Relaxed structures: Cmcm ZrSi2(021) on P63/mmc Li3P(0001)

3 cells of ZrSi2(021) on 6 of Li3P(0001), with [1-12] along [11-20]; the film is strained by +2.4% and −0.9% in the plane and −0.3% along its normal. The learned potential PET-MAD placed the film on the substrate, for up to three pairs of terminations. DFT then relaxed up to 6 Å on each side of the interface, with the rest of the substrate held and the rest of the film rigid, and the same atoms of each slab alone.

The interface (108 Li, 36 P, 48 Si and 24 Zr atoms), relaxed in r2SCAN+rVV10:
216
Lattice="-8.4421 0 0 2.1105 -10.9666 0 0 0 48" pbc="T T F"
Li -4.22 -9.746 6.54
Li 0.001 -9.746 6.54
Li -6.33 -6.091 6.54
Li -2.109 -6.091 6.54
Li -4.22 -2.435 6.54
Li 0.001 -2.435 6.54
P -6.332 -8.529 7.675
P -2.111 -8.529 7.675
P -4.222 -4.874 7.675
P -0.001 -4.874 7.675
P -6.332 -1.218 7.675
P -2.111 -1.218 7.675
Li -4.221 -7.311 7.788
Li 0 -7.311 7.788
Li -6.332 -3.656 7.788
Li -2.111 -3.656 7.788
Li -4.221 0 7.788
Li 0 0 7.788
Li -4.223 -9.748 8.964
Li -0.002 -9.748 8.964
Li -6.333 -6.093 8.964
Li -2.112 -6.093 8.964
Li -4.223 -2.437 8.964
Li -0.002 -2.437 8.964
Li -6.334 -8.529 10.2
Li -2.113 -8.529 10.2
Li -4.223 -4.874 10.2
Li -0.002 -4.874 10.2
Li -6.334 -1.218 10.2
Li -2.113 -1.218 10.2
P -4.221 -9.748 11.438
P 0 -9.748 11.438
Li -4.221 -7.311 11.438
Li 0 -7.311 11.438
P -6.332 -6.093 11.438
P -2.111 -6.093 11.438
Li -6.332 -3.655 11.438
Li -2.11 -3.655 11.438
P -4.221 -2.437 11.438
P 0 -2.437 11.438
Li -4.221 0 11.438
Li 0 0 11.438
Li -6.332 -8.53 12.689
Li -2.11 -8.53 12.689
Li -4.221 -4.874 12.689
Li 0 -4.874 12.689
Li -6.332 -1.218 12.689
Li -2.111 -1.218 12.689
Li -4.221 -9.748 13.954
Li 0 -9.748 13.954
Li -6.332 -6.093 13.954
Li -2.111 -6.093 13.954
Li -4.221 -2.437 13.954
Li 0 -2.437 13.954
P -6.332 -8.53 15.205
P -2.11 -8.53 15.205
Li -4.221 -7.311 15.205
Li 0 -7.311 15.205
P -4.221 -4.874 15.205
P 0 -4.874 15.205
Li -6.332 -3.655 15.205
Li -2.11 -3.655 15.205
P -6.332 -1.218 15.205
P -2.111 -1.218 15.205
Li -4.221 0 15.205
Li 0 0 15.205
Li -4.221 -9.748 16.456
Li 0 -9.748 16.456
Li -6.332 -6.093 16.456
Li -2.111 -6.093 16.456
Li -4.221 -2.437 16.456
Li 0 -2.437 16.456
Li -6.332 -8.53 17.721
Li -2.11 -8.53 17.721
Li -4.221 -4.874 17.721
Li 0 -4.874 17.721
Li -6.332 -1.218 17.721
Li -2.111 -1.218 17.721
P -4.221 -9.748 18.972
P 0 -9.748 18.972
Li -4.221 -7.311 18.972
Li 0 -7.311 18.972
P -6.332 -6.093 18.972
P -2.111 -6.093 18.972
Li -6.332 -3.655 18.972
Li -2.11 -3.655 18.972
P -4.221 -2.437 18.972
P 0 -2.437 18.972
Li -4.221 0 18.972
Li 0 0 18.972
Li -6.332 -8.53 20.223
Li -2.11 -8.53 20.223
Li -4.221 -4.874 20.223
Li 0 -4.874 20.223
Li -6.332 -1.218 20.223
Li -2.111 -1.218 20.223
Li -4.221 -9.748 21.487
Li 0 -9.748 21.487
Li -6.332 -6.093 21.487
Li -2.111 -6.093 21.487
Li -4.221 -2.437 21.487
Li 0 -2.437 21.487
Li 2.102 -10.939 22.727
P -6.335 -8.519 22.72
P -2.117 -8.527 22.703
Li -4.228 -7.299 22.686
Li -0.01 -7.287 22.73
P -4.229 -4.869 22.724
Li -2.12 -3.664 22.747
Li -2.109 -10.965 22.774
P -0.008 -4.838 22.773
Li -6.329 -3.661 22.785
P -6.351 -1.219 22.77
P -2.099 -1.224 22.755
Li -4.256 -9.706 23.868
Li 0.041 -9.694 23.926
Li -0.021 -2.358 23.886
Li -6.306 -6.129 23.983
Li -2.198 -6.101 23.953
Li -4.186 -2.509 23.958
Li -2.115 -8.687 25.243
Li -2.458 -0.962 25.242
Li -0.049 -4.96 25.301
Li -4.239 -4.773 25.343
Li -5.97 -1.096 25.272
Li -6.386 -8.707 25.36
Li -0.066 -7.352 26.071
P -4.251 -9.855 26.268
Li -4.281 -7.436 26.302
P 0.019 -9.74 26.407
P -6.425 -6.138 26.426
P -2.176 -6.076 26.38
P -4.211 -2.333 26.476
Li -2.063 -10.766 26.989
Li -6.298 -3.806 27.167
Li -2.325 -3.76 27.243
Li -6.306 -10.87 27.468
Li -4.369 -5.602 27.804
Li -1.851 -8.007 27.894
Li -0.057 -5.321 27.908
Li -2.225 -1.182 27.856
P -0.014 -2.623 28.026
Li 1.386 -8.171 28.068
Li -5.849 -1.443 28.139
Si -3.991 -9.8 28.517
Si -4.299 -7.624 29.412
Si -4.905 -3.771 29.441
Si 0.12 -10.457 29.885
Si -0.548 -6.854 29.933
Si -1.332 -3.067 29.861
Zr -6.376 -6.15 30.508
Zr -7.135 -2.59 30.502
Zr -5.721 -9.846 30.589
Zr -2.215 -9.042 30.725
Zr -2.917 -5.395 30.679
Zr -3.581 -1.745 30.788
Si -0.232 -4.791 31.315
Si 0.483 -8.46 31.387
Si -0.899 -1.122 31.405
Si -5.827 -0.374 31.504
Si -4.548 -7.697 31.741
Si -5.209 -4.039 31.75
Si -1.732 -10.843 32.698
Si -2.406 -7.187 32.691
Si -3.083 -3.547 32.693
Si 1.66 -10.128 33.116
Si 0.969 -6.454 33.069
Si 0.267 -2.793 33.076
Zr -4.104 -9.516 33.712
Zr -4.795 -5.847 33.727
Zr -5.496 -2.179 33.717
Zr -0.58 -8.697 34.01
Zr -1.269 -5.04 33.989
Zr -1.987 -1.39 34.002
Si -6.332 -8.09 34.687
Si -7.036 -4.434 34.687
Si -7.739 -0.779 34.687
Si -2.964 -7.352 35.031
Si -3.668 -3.696 35.031
Si -4.371 -0.041 35.031
Si -0.111 -10.497 35.984
Si -0.815 -6.842 35.984
Si -1.518 -3.186 35.984
Si -5.186 -9.755 36.328
Si -5.889 -6.1 36.328
Si -6.593 -2.444 36.328
Zr -2.518 -9.151 36.993
Zr -3.221 -5.495 36.993
Zr -3.925 -1.84 36.993
Zr 1.024 -8.344 37.257
Zr 0.321 -4.689 37.257
Zr -0.383 -1.033 37.257
Si -4.761 -7.745 37.914
Si -5.465 -4.089 37.914
Si -6.168 -0.434 37.914
Si -0.716 -10.656 38.344
Si -1.419 -7.001 38.344
Si -2.123 -3.345 38.344
Si 1.44 -10.15 39.261
Si 0.736 -6.495 39.261
Si 0.033 -2.839 39.261
Si -3.546 -9.394 39.654
Si -4.249 -5.738 39.654
Si -4.953 -2.083 39.654
Zr -0.854 -8.769 40.347
Zr -1.557 -5.114 40.347
Zr -2.261 -1.458 40.347
Zr -5.815 -7.985 40.508
Zr -6.518 -4.33 40.508
Zr -7.222 -0.674 40.508
Si -3.22 -7.426 41.106
Si -3.923 -3.77 41.106
Si -4.626 -0.115 41.106
Si 1.249 -10.191 41.578
Si 0.545 -6.536 41.578
Si -0.158 -2.88 41.578

The strained slab of Cmcm ZrSi2(021) alone (48 Si and 24 Zr atoms), relaxed in r2SCAN+rVV10:
72
Lattice="-8.4421 0 0 2.1105 -10.9666 0 0 0 25.6" pbc="T T F"
Si -4.33 -7.627 6.719
Si -5.034 -3.971 6.719
Si -5.737 -0.316 6.719
Si 0.12 -10.403 7.135
Si -0.583 -6.748 7.135
Si -1.287 -3.092 7.135
Zr -5.711 -9.837 7.813
Zr -6.414 -6.181 7.813
Zr -7.118 -2.526 7.813
Zr -2.259 -9.047 7.977
Zr -2.963 -5.391 7.977
Zr -3.666 -1.736 7.977
Si 0.444 -8.418 8.611
Si -0.26 -4.763 8.611
Si -0.963 -1.107 8.611
Si -4.492 -7.654 9.03
Si -5.196 -3.999 9.03
Si -5.899 -0.343 9.03
Si -1.661 -10.816 9.958
Si -2.365 -7.161 9.958
Si -3.068 -3.505 9.958
Si 1.655 -10.088 10.374
Si 0.952 -6.432 10.374
Si 0.248 -2.777 10.374
Zr -4.121 -9.485 11.029
Zr -4.824 -5.83 11.029
Zr -5.528 -2.174 11.029
Zr -0.584 -8.671 11.318
Zr -1.288 -5.016 11.318
Zr -1.991 -1.36 11.318
Si -6.356 -8.068 11.982
Si -7.06 -4.412 11.982
Si -7.763 -0.757 11.982
Si -2.988 -7.33 12.325
Si -3.692 -3.674 12.325
Si -4.395 -0.019 12.325
Si -0.135 -10.475 13.279
Si -0.839 -6.82 13.279
Si -1.542 -3.164 13.279
Si -5.21 -9.733 13.623
Si -5.913 -6.078 13.623
Si -6.617 -2.422 13.623
Zr -2.542 -9.129 14.288
Zr -3.245 -5.473 14.288
Zr -3.949 -1.818 14.288
Zr 1 -8.322 14.552
Zr 0.297 -4.667 14.552
Zr -0.407 -1.011 14.552
Si -4.785 -7.723 15.209
Si -5.489 -4.067 15.209
Si -6.192 -0.412 15.209
Si -0.74 -10.634 15.639
Si -1.443 -6.979 15.639
Si -2.147 -3.323 15.639
Si 1.416 -10.128 16.556
Si 0.712 -6.473 16.556
Si 0.008 -2.817 16.556
Si -3.57 -9.372 16.948
Si -4.273 -5.716 16.948
Si -4.977 -2.061 16.948
Zr -0.878 -8.747 17.642
Zr -1.581 -5.091 17.642
Zr -2.285 -1.436 17.642
Zr -5.839 -7.963 17.803
Zr -6.543 -4.308 17.803
Zr -7.246 -0.652 17.803
Si -3.244 -7.404 18.4
Si -3.947 -3.748 18.4
Si -4.651 -0.093 18.4
Si 1.225 -10.169 18.872
Si 0.521 -6.514 18.872
Si -0.182 -2.858 18.872
